Relaxed point defects in InLiO2 (I41/amd)

Each is one defect in a periodic cell, named by the atoms that it adds and removes. Nearby atoms may have rearranged, and its site needn't be the most stable one. Unless it was free, the lattice is the bulk crystal's, which may come from another functional.

Li in place of one O atom (In20Li21O39, charge +3), loosely relaxed in r2SCAN:
80
Lattice="-8.6503 4.3251 0 -4.3251 -8.6503 0 4.3251 0 9.3195" pbc="T T T"
In -4.375 0.019 0.001
Li -6.483 -6.496 0.071
O -8.709 -2.184 0.147
Li -6.5 -2.189 0.093
O -4.332 -2.144 0.118
O -4.374 2.168 0.11
O -4.306 -6.58 0.228
O -8.654 2.235 0.221
Li -10.447 -4.339 1.675
O -8.542 -4.351 2.051
O -4.221 -4.286 2.154
Li -6.508 -0.197 2.223
O -8.746 -0.062 2.186
O -4.448 0.041 2.175
Li -2.439 0.027 2.233
In -4.341 -6.352 2.328
In -8.72 -2.232 2.321
In -4.344 -2.144 2.307
In -8.66 2.026 2.316
In -4.383 2.198 2.321
O -6.471 -6.622 2.43
Li -6.558 -4.272 2.353
Li -2.193 -4.154 2.372
O -6.514 -2.179 2.424
O -2.149 -2.027 2.448
O -10.926 -2.656 2.526
O -6.607 2.627 2.509
Li 1.303 -0.007 3.441
O -4.318 -6.849 4.392
O 0.003 -1.803 4.376
O -8.67 -2.182 4.495
O -4.335 -2.138 4.485
O -4.348 2.154 4.493
In -6.499 -2.163 4.61
In -2.154 -2.112 4.646
Li -4.322 0.004 4.636
In -2.163 2.128 4.634
In -2.184 -6.499 4.703
O -6.403 -4.361 4.721
O -2.155 -4.324 4.705
Li -8.655 -0.162 4.665
O -6.595 0.028 4.747
In -6.506 2.161 4.711
Li -8.695 -4.344 4.828
Li -4.319 -4.143 4.765
O -2.267 0.01 4.881
O 2.278 -0.01 4.951
Li -0.245 -0.002 5.177
Li -8.637 -2.157 6.814
O -6.493 -2.174 6.797
O -2.131 -2.168 6.812
Li -4.337 2.136 6.806
O -2.152 2.162 6.848
O -2.209 -6.476 6.854
In -6.456 -4.339 6.906
In -2.13 -4.316 6.94
Li -4.34 -2.15 6.891
O 2.115 -2.166 6.89
O -8.637 -4.326 7.017
O -4.301 -4.304 7.039
In -6.511 -0.002 6.952
In -2.239 -0.009 7.045
Li -4.329 -6.505 7.142
O 0 -4.382 7.1
O -4.372 0.021 7.132
In 2.131 0.006 7.051
Li -0.029 -2.146 7.21
O -0.042 0.007 7.152
In -8.638 -4.332 9.123
O -6.486 -4.334 9.116
O -2.11 -4.343 9.142
Li -6.468 -2.176 9.118
Li -2.166 2.174 9.142
In -4.236 -4.322 9.195
O -6.508 -0.019 9.152
O -2.228 0.014 9.224
O 2.181 0.008 9.233
In 0.013 -4.331 9.278
Li 2.134 -2.148 9.272
In -4.379 -0.03 9.299

Li in place of one O atom (In20Li21O39, charge +2, atomic moments summing to 0.6 μB), loosely relaxed in r2SCAN:
80
Lattice="-8.6503 4.3251 0 -4.3251 -8.6503 0 4.3251 0 9.3195" pbc="T T T"
Li -6.494 -6.486 0.015
O -4.319 -6.5 0.122
Li -6.502 -2.18 0.072
O -4.34 -2.153 0.126
O -8.647 2.153 0.118
O -4.371 2.164 0.103
O -8.705 -2.172 0.152
Li -10.443 -4.331 1.684
O -8.541 -4.342 2.057
O -4.259 -4.336 2.178
O -8.71 -0.013 2.2
O -4.439 0.033 2.178
Li -2.4 0.018 2.203
In -4.346 -6.452 2.273
Li -6.54 -4.301 2.339
In -8.703 -2.217 2.322
In -4.35 -2.163 2.316
Li -6.516 -0.161 2.256
In -8.669 2.128 2.258
In -4.374 2.202 2.32
O -6.491 -6.59 2.43
Li -2.192 -4.176 2.364
O -6.508 -2.176 2.443
O -2.172 -2.062 2.44
O -10.889 -2.609 2.533
O -6.566 2.587 2.514
Li 1.286 -0.015 3.403
O -4.32 -6.792 4.404
O 0.008 -1.832 4.376
O -8.668 -2.17 4.496
O -4.34 -2.158 4.497
O -4.346 2.16 4.502
In -6.508 -2.167 4.631
In -2.151 -2.114 4.628
Li -8.65 -0.129 4.618
Li -4.325 0.016 4.648
In -2.166 2.126 4.631
In -2.18 -6.502 4.703
O -2.151 -4.323 4.711
Li -4.331 -4.195 4.717
In -6.502 2.168 4.707
O -6.445 -4.359 4.754
Li -8.689 -4.35 4.819
O -6.57 0.027 4.754
O -2.256 0.008 4.863
O 2.269 -0.006 4.949
Li -0.235 0.004 5.159
O -6.497 -2.175 6.818
Li -4.339 -2.151 6.85
O -2.138 -2.168 6.799
O -2.209 -6.47 6.866
In -6.48 -4.337 6.937
In -2.133 -4.308 6.939
O -6.534 2.154 6.892
Li -4.342 2.151 6.938
O -2.148 2.159 6.852
O -4.307 -4.314 7.035
Li -8.653 -2.164 6.963
In -6.51 -0.009 6.961
In -2.237 -0.014 7.023
Li -4.328 -6.498 7.119
O -8.646 -4.33 7.133
O 0 -4.339 7.099
O -4.37 -0.006 7.117
O -0.038 0 7.135
In 2.149 0.006 7.052
Li -0.021 -2.161 7.179
O -6.458 -4.33 9.122
O -2.126 -4.316 9.131
Li -6.475 -2.166 9.098
Li -2.167 2.166 9.123
In -4.242 -4.316 9.205
Li 2.136 -2.165 9.249
O -6.51 -0.015 9.159
O -2.214 -0.01 9.204
O 2.143 0.002 9.227
In -8.641 -4.331 9.297
In 0.005 -4.319 9.292
In -4.374 -0.04 9.299
In -0.051 0.012 9.317

Li in place of one In atom (In19Li21O40, charge -2), loosely relaxed in r2SCAN:
80
Lattice="-8.6503 4.3251 0 -4.3251 -8.6503 0 4.3251 0 9.3195" pbc="T T T"
In -4.321 -4.33 0
Li -2.046 -2.066 0.007
In -4.32 -0.002 0.012
Li 0.002 -0.003 0.019
O -4.333 -6.473 0.077
O -8.613 -2.156 0.13
O -8.637 2.144 0.074
O -4.323 2.157 0.132
O -4.36 -2.174 0.154
Li -10.901 -4.325 2.036
O -8.618 -4.321 2.142
Li -2.056 0.006 2.052
In -4.323 -6.541 2.244
O -4.333 -4.337 2.192
O -8.641 0.009 2.19
O -4.352 0.001 2.194
In -8.642 2.217 2.237
Li -6.492 -4.341 2.314
Li -2.164 -4.336 2.307
In -8.651 -2.178 2.313
In -4.33 -2.165 2.33
Li -6.49 0.015 2.332
O 0.006 -0.001 2.307
In -4.322 2.181 2.318
O -2.158 -6.48 2.447
O -2.168 -2.18 2.442
O -6.489 -6.475 2.455
O -6.487 -2.17 2.493
O -6.48 2.161 2.457
Li 0.024 0.007 4.409
O -4.324 -6.469 4.473
O -4.319 -2.161 4.513
O 0.006 -2.197 4.463
O -8.657 -2.142 4.478
O -4.321 2.15 4.485
In -2.143 -2.153 4.631
Li -8.649 0.007 4.589
In -6.481 -6.486 4.656
In -2.167 -6.517 4.653
Li -4.341 -4.359 4.659
In -6.502 -2.178 4.68
Li -4.315 0.019 4.662
In -6.487 2.19 4.658
O -6.469 -4.328 4.84
O -2.165 -4.332 4.789
O -6.478 0.002 4.804
O -2.166 0.004 4.828
Li -8.662 -4.333 4.924
O 2.147 -0.001 4.872
O -2.15 -2.168 6.82
O -2.183 -6.48 6.86
O -6.48 -2.157 6.865
O -6.495 2.153 6.858
O -2.137 2.153 6.861
Li -4.317 -6.504 7.021
O -8.651 -4.325 6.992
In -2.152 -4.329 6.974
Li -4.331 -2.166 6.993
Li 0.02 -2.151 7.015
In -6.486 0.004 6.994
In -2.147 -0.003 6.995
In -6.544 -4.331 7.069
O -4.333 -4.317 7.113
O 0.005 -4.296 7.131
O -4.319 -0.029 7.122
In 2.212 -0.002 7.081
O 0.015 -0.015 7.169
Li -4.325 2.256 7.242
Li -0.003 -6.589 7.26
O -6.472 -4.32 9.228
O -2.163 -4.292 9.154
O -6.486 -0.002 9.181
O -2.159 -0.039 9.177
O 2.156 -0.012 9.249
Li -2.063 -6.594 9.316
In -4.322 -4.331 9.298
Li -6.599 -2.26 9.304
Li -2.159 -2.165 9.309
In -4.326 0 9.313
Li -2.257 2.272 9.308

Li in place of one In atom (In19Li21O40, charge -1, atomic moments summing to 0.9 μB), loosely relaxed in r2SCAN:
80
Lattice="-8.6503 4.3251 0 -4.3251 -8.6503 0 4.3251 0 9.3195" pbc="T T T"
In -4.319 -4.32 0
Li -2.057 -2.071 0.012
In -4.327 0.003 0.019
Li -0.004 -0.002 0.019
O -4.333 -6.469 0.08
O -8.622 -2.162 0.132
O -8.637 2.143 0.072
O -4.324 2.161 0.129
O -4.352 -2.17 0.153
Li -10.901 -4.324 2.046
O -8.624 -4.322 2.13
Li -2.063 0.006 2.07
O -4.333 -4.337 2.18
O -8.641 0.009 2.181
O -4.352 0.001 2.188
In -8.642 2.214 2.25
In -4.324 -6.538 2.26
Li -6.492 -4.338 2.316
Li -2.162 -4.335 2.315
In -8.651 -2.177 2.323
In -4.327 -2.164 2.34
Li -6.49 0.011 2.34
O 0.005 0 2.296
In -4.323 2.177 2.322
O -6.489 -6.472 2.448
O -2.159 -6.483 2.443
O -2.165 -2.177 2.436
O -6.48 2.163 2.449
O -6.486 -2.172 2.487
Li 0.018 0.007 4.417
O -4.323 -6.472 4.475
O -4.32 -2.164 4.517
O 0.008 -2.191 4.464
O -8.657 -2.147 4.482
O -4.321 2.155 4.486
In -2.142 -2.152 4.628
Li -8.648 0.007 4.58
In -6.48 -6.49 4.653
In -2.167 -6.517 4.654
Li -4.336 -4.356 4.651
In -6.501 -2.178 4.678
Li -4.316 0.018 4.657
In -6.488 2.185 4.654
O -6.47 -4.332 4.842
O -2.164 -4.332 4.787
O -6.479 0 4.803
O -2.165 0.003 4.828
Li -8.658 -4.333 4.909
O 2.154 -0.003 4.878
O -2.149 -2.169 6.824
O -2.184 -6.477 6.864
O -6.483 -2.161 6.873
O -6.494 2.158 6.861
O -2.135 2.156 6.865
Li -4.317 -6.504 7.024
O -8.65 -4.325 7.009
In -6.539 -4.333 7.048
In -2.147 -4.328 6.961
Li -4.328 -2.163 6.985
Li 0.018 -2.155 7.017
In -6.487 0.004 6.983
In -2.15 -0.004 6.983
O -4.335 -4.317 7.127
O 0.007 -4.297 7.144
O -4.321 -0.03 7.134
In 2.204 0.003 7.069
O 0.018 -0.014 7.18
Li -4.324 2.248 7.236
Li -0.006 -6.58 7.253
O -6.474 -4.327 9.222
O -2.161 -4.294 9.154
O -6.485 -0.002 9.181
O -2.162 -0.038 9.171
O 2.156 -0.007 9.245
Li -2.074 -6.58 9.317
In -4.312 -4.334 9.301
Li -6.591 -2.253 9.303
Li -2.16 -2.164 9.308
In -4.326 -0.008 9.318
Li -2.245 2.253 9.307

In in place of one O atom (In21Li20O39, charge +1), loosely relaxed in r2SCAN:
80
Lattice="-8.6503 4.3251 0 -4.3251 -8.6503 0 4.3251 0 9.3195" pbc="T T T"
In -4.313 -8.563 0.025
In -4.323 -4.307 0.005
O -8.63 -6.453 0.093
O -8.655 -2.128 0.098
O -8.637 2.209 0.137
Li -6.535 -2.148 0.155
O -4.356 -2.14 0.156
Li -2.139 -2.138 0.154
In -4.325 -6.511 2.024
Li -10.61 -4.284 2.014
Li -2.356 0.045 2.034
O -8.615 -4.301 2.122
O -8.649 -0.005 2.146
O -4.353 0.02 2.15
O -4.338 -4.352 2.189
Li -6.47 0.002 2.244
Li -2.18 -4.368 2.344
Li -6.504 -4.328 2.344
In -8.654 -2.154 2.293
In -4.351 -2.152 2.321
In -8.637 2.108 2.294
In -4.307 2.199 2.279
O -6.491 -2.15 2.426
O -2.184 -2.143 2.383
O -6.466 2.201 2.401
O -6.496 -6.484 2.472
O -2.152 -6.482 2.475
In 0.004 0.059 3.932
O -4.335 -6.487 4.535
O 0.004 -2.447 4.505
O -8.64 -2.159 4.49
O -4.321 -2.134 4.502
O -4.33 2.184 4.487
In -2.131 -6.453 4.646
In -6.522 -6.434 4.635
Li -4.34 -4.357 4.551
In -2.191 -2.198 4.576
In -6.494 -2.147 4.639
Li -8.629 -0.052 4.62
Li -4.353 0.007 4.632
In -6.445 2.126 4.585
Li -8.626 -4.288 4.709
O -2.221 -4.328 4.744
O -6.5 -4.296 4.776
O -6.424 -0.009 4.771
O -2.142 0.007 4.784
O 2.14 0.002 4.817
Li 0.022 -1.505 6.055
O -1.907 -2.103 6.75
O -2.17 -6.463 6.831
O -6.463 -2.134 6.836
O 1.884 -2.108 6.765
O -2.161 2.19 6.816
Li -4.324 -6.488 6.894
In -2.145 -4.278 6.932
Li -4.412 -2.144 6.898
In -6.473 -4.299 6.97
In -2.188 0.033 6.982
In 2.185 0.027 7.01
In -6.513 0.052 6.951
Li 0.002 -6.406 7.105
O -8.647 -4.39 7.137
O -0.004 -4.274 7.114
O -4.305 -4.248 7.064
O -4.337 0.057 7.091
O -0.008 0.056 7.106
Li -4.221 2.21 7.054
Li -0.032 -2.415 7.663
Li -2.187 -6.431 9.077
O 0.013 -6.373 9.095
O -2.154 -4.255 9.119
Li -6.46 -2.123 9.077
O -6.483 0.084 9.135
O -6.446 -4.307 9.171
In -4.281 -4.29 9.247
O -2.181 0.022 9.163
O 2.127 0.003 9.202
In -4.345 0.016 9.284
In -0.039 0.053 9.287
Li -2.149 2.215 9.305

In in place of one O atom (In21Li20O39, charge +3), loosely relaxed in r2SCAN:
80
Lattice="-8.6503 4.3251 0 -4.3251 -8.6503 0 4.3251 0 9.3195" pbc="T T T"
In -8.618 -4.264 0.043
Li -6.489 -6.494 0.117
O -4.316 -6.546 0.059
O -8.645 -2.157 0.114
O -4.319 -2.179 0.085
Li -6.489 2.143 0.1
O -8.654 2.168 0.086
O -4.328 2.167 0.142
Li -2.371 -0.04 2.05
Li -10.603 -4.339 2.106
O -4.293 -4.328 2.109
O -8.688 -0.052 2.095
O -4.359 -0.012 2.139
In -4.307 -6.42 2.173
Li -2.161 -4.368 2.191
O -8.618 -4.339 2.193
Li -6.484 -4.278 2.243
Li -6.468 -0.098 2.226
In -8.671 2.012 2.214
In -8.63 -2.165 2.311
In -4.322 -2.18 2.268
In -4.337 2.142 2.303
O -6.475 -6.583 2.387
O -10.809 -2.261 2.417
O -6.484 -2.186 2.43
O -2.153 -2.094 2.445
O -6.51 2.223 2.429
In -0.003 -0.086 3.838
O -4.323 -6.516 4.364
Li -4.32 -4.298 4.529
O -8.645 -2.2 4.52
O -4.321 -2.168 4.452
O -0.005 -2.235 4.478
O -4.325 2.139 4.503
In -6.53 -6.459 4.569
In -2.11 -6.467 4.588
In -6.468 -2.191 4.62
In -2.201 -2.224 4.634
Li -4.396 -0.054 4.619
In -6.474 2.094 4.623
Li -8.586 -4.318 4.659
O -2.191 -4.356 4.77
Li 0.013 -4.368 4.759
O -6.457 -4.343 4.761
O -6.486 -0.036 4.763
O -1.997 -0.005 4.766
O 2.007 -0.023 4.765
Li -4.336 -7.221 6.069
O -2.515 -6.549 6.741
O -1.819 2.123 6.735
O -6.468 -2.2 6.821
O -2.173 -2.191 6.806
O -6.485 2.136 6.808
Li -8.5 -2.183 6.9
In -6.487 -0.037 6.938
Li -4.441 2.114 6.863
O -8.646 -4.363 7.02
In -6.445 -4.367 6.952
In -2.181 -4.367 6.96
O -0.022 -4.425 7.044
Li -4.315 -2.224 6.986
Li -0.026 -2.16 6.982
O -4.304 0.047 7.043
In -2.169 -0.035 6.977
In 2.155 -0.035 6.982
O 0 -0.12 7.139
O -4.32 -4.27 7.209
Li -4.311 -6.152 7.648
O -6.493 -0.021 9.113
In -8.639 -4.358 9.189
O -6.502 -4.377 9.19
O -2.143 -4.392 9.156
In -0.001 -4.321 9.22
Li -6.456 -2.171 9.197
Li 2.13 -2.197 9.187
In -4.332 -0.032 9.22
O -2.178 0.017 9.159
O 2.185 -0.007 9.194
Li -2.155 -2.166 9.273
In -0.025 -0.024 9.287

In in place of one O atom (In21Li20O39, charge +5), relaxed in r2SCAN:
80
Lattice="-8.6503 4.3251 0 -4.3251 -8.6503 0 4.3251 0 9.3195" pbc="T T T"
In -4.378 0.025 0.009
Li -6.477 -2.186 0.114
O -4.323 -2.129 0.118
O -4.372 2.178 0.097
O -4.31 -6.553 0.172
O -8.729 -2.207 0.152
O -8.668 2.204 0.155
Li -10.367 -4.335 1.546
O -8.545 -4.358 2.03
O -4.201 -4.24 2.147
Li -2.423 0.025 2.106
Li -6.484 -0.219 2.165
O -8.808 -0.117 2.177
O -4.453 0.056 2.168
In -8.725 1.92 2.237
In -4.421 -6.248 2.253
Li -6.554 -4.22 2.285
In -8.678 -2.252 2.311
In -4.333 -2.117 2.309
In -4.323 2.198 2.289
Li -2.216 -4.18 2.42
O -6.501 -2.186 2.422
O -6.459 -6.655 2.47
O -10.971 -2.655 2.487
O -2.137 -1.997 2.484
O -6.659 2.645 2.452
In 1.045 -0.005 3.423
O 0.053 -1.695 4.335
O -4.267 -6.954 4.35
O -4.344 2.149 4.433
O -8.661 -2.196 4.464
O -4.336 -2.12 4.493
In -6.49 -2.183 4.606
O -6.385 -4.387 4.722
O -2.138 -4.288 4.701
In -2.175 -2.083 4.653
Li -8.621 -0.187 4.742
Li -4.298 -0.016 4.659
In -2.19 2.115 4.655
In -2.105 -6.406 4.776
Li -8.614 -4.355 4.828
Li -4.319 -4.101 4.81
O -6.619 0.005 4.753
In -6.413 2.076 4.782
O -2.262 0.019 4.941
O -10.594 -4.336 4.958
Li -0.414 0.016 5.393
O -6.503 -2.192 6.787
O -2.093 -2.151 6.801
O -2.208 -6.472 6.891
In -6.458 -4.347 6.904
Li -8.612 -2.174 6.918
Li -4.363 -2.151 6.854
O 2.115 -2.166 6.914
O -2.131 2.152 6.855
O -8.649 -4.343 7.022
O -4.286 -4.301 7.005
In -2.123 -4.281 6.962
In -6.518 -0.034 6.965
Li -4.343 2.136 6.996
O -0.002 -4.376 7.069
O -4.389 0.012 7.125
In -2.273 -0.01 7.105
In 2.136 0.004 7.079
Li -4.34 -6.493 7.204
Li -0.026 -2.135 7.242
O -0.032 0.011 7.188
In -8.633 -4.33 9.129
O -6.486 -4.339 9.088
Li -6.484 -2.187 9.096
O -6.52 -0.023 9.142
Li -2.177 2.177 9.142
In -4.219 -4.319 9.159
O -2.097 -4.332 9.158
Li 2.126 -2.161 9.206
Li -2.146 -6.482 9.251
In 0.022 -4.291 9.255
In -4.407 -0.079 9.285
O -2.245 0.005 9.271
O 2.189 0.019 9.266

In in place of one O atom (In21Li20O39, charge -1), loosely relaxed in r2SCAN:
80
Lattice="-8.6503 4.3251 0 -4.3251 -8.6503 0 4.3251 0 9.3195" pbc="T T T"
O -8.63 -2.202 0.147
In 0.008 -0.023 0.112
O -4.326 2.16 0.071
O -4.354 -2.16 0.158
Li -10.571 -4.338 1.909
Li -2.404 -0.046 1.929
In -8.634 2.011 1.974
In -4.326 -6.428 2.064
O -8.622 -4.324 2.128
O -4.366 -4.348 2.125
O -8.608 -0.038 2.091
O -4.356 -0.02 2.156
Li -6.503 -4.347 2.284
In -8.639 -2.173 2.333
In -4.348 -2.193 2.35
In -4.319 2.159 2.317
Li -2.175 -4.347 2.388
Li -6.46 -0.006 2.436
O -6.53 -6.439 2.476
O -2.114 -6.426 2.477
O -6.489 -2.193 2.494
O -2.226 -2.238 2.453
O -6.428 2.138 2.472
In 0.013 -0.099 3.328
O -8.664 -2.175 4.519
O -4.328 2.181 4.529
In -2.196 -6.468 4.648
In -6.472 -6.446 4.648
O -4.307 -2.187 4.551
In -2.078 -2.176 4.602
In -6.517 2.168 4.645
In -6.5 -2.178 4.667
O -6.435 -0.023 4.74
Li -8.651 -4.318 4.768
O -6.553 -4.31 4.839
Li -4.312 -4.328 4.838
O -2.166 -4.335 4.764
Li -0.002 -4.34 4.8
Li -4.34 -0.002 4.764
O -2.125 0.024 4.807
O 0.03 -2.401 4.862
O 2.174 0.027 4.914
O -4.338 -6.277 5.025
Li 0.043 0.604 5.56
Li -4.299 -2.185 6.747
O -2.21 -2.171 6.807
Li 0.003 -2.184 6.774
O -2.155 -6.485 6.923
In -2.146 -4.305 6.938
O -6.493 -2.166 6.861
In -6.496 0 6.918
O -2.187 2.144 6.913
O -6.419 2.153 6.886
Li -4.325 -6.253 7.02
In -6.505 -4.325 7.006
O -4.338 -0.118 6.982
In -2.195 -0.036 6.974
O -4.328 -4.251 7.1
O 0.005 -4.302 7.053
In 2.215 -0.016 7.07
Li -4.327 2.162 7.11
Li -0.013 -6.494 7.176
O -8.635 -4.327 7.212
O 0.002 -0.083 7.171
Li -2.168 2.125 9.016
Li -2.161 -6.464 9.066
O -2.148 -4.295 9.122
Li -6.516 -2.151 9.082
Li 2.175 -2.214 9.059
O -2.184 -0.066 9.122
O -6.486 -0.022 9.099
O -4.307 1.991 9.123
O 0.001 -6.38 9.194
O -6.42 -4.319 9.186
In 0.012 -4.248 9.232
In -4.342 -0.133 9.19
O 2.095 -0.029 9.22
In -4.27 -4.324 9.269
Li -2.159 -2.179 9.258
In -0.065 -0.01 9.303

In in place of one O atom (In21Li20O39, charge +4, atomic moments summing to 0.6 μB), loosely relaxed in r2SCAN:
80
Lattice="-8.6503 4.3251 0 -4.3251 -8.6503 0 4.3251 0 9.3195" pbc="T T T"
O -4.328 -2.169 0.01
O -4.321 -6.568 0.072
In -8.636 -4.256 0.074
O -8.639 -2.142 0.09
O -8.659 2.185 0.115
Li -6.474 -6.512 0.16
O -4.325 2.142 0.175
Li -6.504 2.176 0.157
O -4.29 -4.341 2.12
Li -2.158 -4.328 2.068
O -8.683 -0.023 2.092
O -4.375 -0.018 2.12
In -4.293 -6.461 2.177
O -8.597 -4.346 2.218
Li -6.486 -4.262 2.233
In -4.336 -2.172 2.214
Li -6.471 -0.092 2.218
Li -2.388 -0.046 2.188
In -8.675 2.071 2.245
Li -10.583 -4.351 2.302
In -8.623 -2.145 2.289
In -4.331 2.128 2.299
O -6.447 -6.644 2.371
O -10.811 -2.303 2.403
O -6.486 -2.183 2.395
O -2.151 -2.083 2.429
O -6.526 2.248 2.431
O -4.318 -6.661 4.313
Li -4.342 -4.247 4.376
O -4.345 -2.183 4.394
In -6.542 -6.465 4.533
O -0.017 -2.253 4.456
O -8.628 -2.185 4.498
O -4.317 2.124 4.483
In -2.079 -6.465 4.555
Li -8.587 -4.324 4.583
In -2.256 -2.271 4.615
In -6.466 -2.198 4.602
In -0.011 -0.156 4.598
Li -4.367 -0.095 4.603
In -6.437 2.047 4.608
O -6.419 -4.356 4.722
O -2.136 -0.038 4.728
O 2.122 -0.05 4.712
O -2.243 -4.376 4.773
Li -8.613 -0.061 4.763
O -6.489 -0.052 4.765
Li -4.32 -6.769 6.106
O -2.476 -6.537 6.708
O -1.84 2.133 6.691
O -6.455 -2.203 6.808
O -2.166 -2.183 6.783
O -6.515 2.144 6.779
Li -4.432 2.125 6.822
In -6.438 -4.366 6.928
Li -8.499 -2.185 6.865
O -0.003 -0.036 6.864
O -8.628 -4.369 7.001
In -2.182 -4.366 6.97
O -0.021 -4.421 7.047
In -6.489 -0.04 6.951
In -2.211 -0.017 6.963
In 2.199 -0.018 6.954
Li -4.337 -2.243 7.069
Li -0.026 -2.239 7.091
O -4.326 0.075 7.067
O -4.314 -4.335 7.232
Li -4.311 -6.173 7.772
O -6.504 -0.015 9.139
O -2.147 0.027 9.118
O 2.154 -0.01 9.125
In -8.63 -4.362 9.159
O -6.49 -4.385 9.155
O -2.151 -4.394 9.167
In -0.013 -4.347 9.226
Li -6.459 -2.192 9.201
Li 2.143 -2.18 9.196
In -4.331 -0.004 9.235
Li -2.168 -2.168 9.275
In -0.012 -0.024 9.256

In in place of one Li atom (In21Li19O40, charge +2), relaxed in r2SCAN:
80
Lattice="-8.6503 4.3251 0 -4.3251 -8.6503 0 4.3251 0 9.3195" pbc="T T T"
Li -6.486 -6.473 0.002
Li -6.497 -2.171 0.049
In -8.64 4.321 0.022
O -4.326 -6.51 0.133
O -8.653 -2.164 0.126
O -4.321 -2.148 0.09
O -4.32 2.149 0.088
O -8.655 2.174 0.133
Li -10.751 -4.326 2.201
O -8.647 -4.336 2.176
O -4.313 -4.312 2.168
O -8.661 -0.013 2.179
O -4.322 0.001 2.171
Li -2.224 0 2.212
In -4.321 -6.444 2.29
Li -6.493 -4.299 2.275
Li -2.165 -4.327 2.267
In -8.649 -2.169 2.312
In -4.331 -2.158 2.299
Li -6.482 -0.029 2.293
O -0.002 -0.003 2.335
In -8.649 2.117 2.291
In -4.324 2.157 2.288
O -6.487 -2.165 2.449
O -6.478 -6.498 2.479
O -2.168 -6.506 2.495
O -2.159 -2.153 2.48
O -6.493 2.168 2.48
O -4.324 -6.515 4.511
O -8.632 -2.185 4.503
O -4.342 -2.147 4.493
O -0.001 -2.138 4.512
O -4.324 2.158 4.485
Li -8.612 -4.299 4.613
Li -4.362 -0.033 4.609
In -6.543 -6.426 4.655
In -2.099 -6.437 4.663
Li -4.358 -4.289 4.699
In -6.485 -2.168 4.655
In -2.227 -2.22 4.651
Li -8.618 -0.041 4.697
In 0.003 -0.001 4.66
In -6.43 2.099 4.655
O -6.471 -4.312 4.816
O -2.165 -4.328 4.824
O -6.505 -0.019 4.806
O -2.135 0.002 4.799
O 2.139 -0.006 4.809
O -2.172 -6.501 6.834
O -2.159 -2.155 6.82
O -6.501 2.168 6.829
O -2.151 2.154 6.83
O -6.486 -2.168 6.861
In -6.486 -4.326 7.013
In -2.164 -4.324 7.014
Li -8.619 -2.163 7.026
Li -4.351 -2.171 7.035
In -6.492 -0.007 6.997
In -2.207 -0.003 7.023
O 0.004 -0.003 6.985
In 2.211 -0.003 7.036
Li -4.323 2.159 7.043
Li -4.323 -6.43 7.11
O -8.637 -4.339 7.149
O -4.327 -4.33 7.138
O -0.003 -4.332 7.127
Li -0.003 -2.22 7.105
O -4.338 0.013 7.135
O -6.492 -4.341 9.223
O -2.156 -4.333 9.191
O -6.494 0.005 9.184
O -2.156 0.008 9.18
O 2.161 -0.004 9.212
In -4.317 -4.322 9.316
In 0.001 -4.324 9.306
Li -6.473 -2.16 9.268
Li 2.154 -2.182 9.314
In -4.337 -0.01 9.317
In -0.007 -0.002 9.302
Li -2.158 2.164 9.315
